Relaxed structures from a DFT study of gaseous Ir(PF3)3; name: tris(trifluorophosphine)iridium

They can include metastable forms and fragments. An ion may have rearranged or come apart. Learned potentials proposed many of the starting structures.

The neutral form of Ir(PF3)3 (9 F, 1 Ir and 3 P atoms, doublet), relaxed in ωB97X-D3(BJ):
13
pbc="F F F"
Ir -0.236 -0.382 -0.637
F 1.838 2.039 -1.026
P 1.219 0.818 -1.779
F 2.555 0.141 -2.216
F 0.878 1.535 -3.125
F 0.36 -3.371 0.514
P -0.578 -2.132 0.659
F -0.37 -1.884 2.186
F -1.942 -2.891 0.74
F -1.163 2.567 0.294
P -0.793 1.13 0.786
F 0.25 1.529 1.872
F -2.018 0.903 1.73

The cation of Ir(PF3)3 (9 F, 1 Ir and 3 P atoms, charge +1, singlet), relaxed in ωB97X-D3(BJ):
13
pbc="F F F"
Ir -0.193 -0.33 -0.683
F -1.844 -1.97 1.613
P -0.951 -2.194 0.386
F -1.824 -3.102 -0.494
F 0.085 -3.178 0.939
F 0.078 2.896 -1.104
P 0.435 1.565 -1.779
F -0.189 1.725 -3.173
F 1.927 1.762 -2.071
F 0.801 -0.489 2.269
P 0.458 0.501 1.144
F 1.727 1.366 1.088
F -0.509 1.446 1.864

The anion of Ir(PF3)3 (9 F, 1 Ir and 3 P atoms, charge -1, singlet), relaxed in ωB97X-D3(BJ):
13
pbc="F F F"
Ir -0.173 0.213 -0.472
F 2.688 1.4 0.537
P 1.938 0.576 -0.602
F 2.976 -0.632 -0.546
F 2.662 1.324 -1.816
F 0.273 -3.013 -0.635
P -0.796 -1.831 -0.662
F -1.711 -2.501 0.457
F -1.625 -2.423 -1.895
F -2.266 2.574 0.586
P -1.254 1.392 0.958
F -0.479 2.219 2.079
F -2.233 0.7 2.009
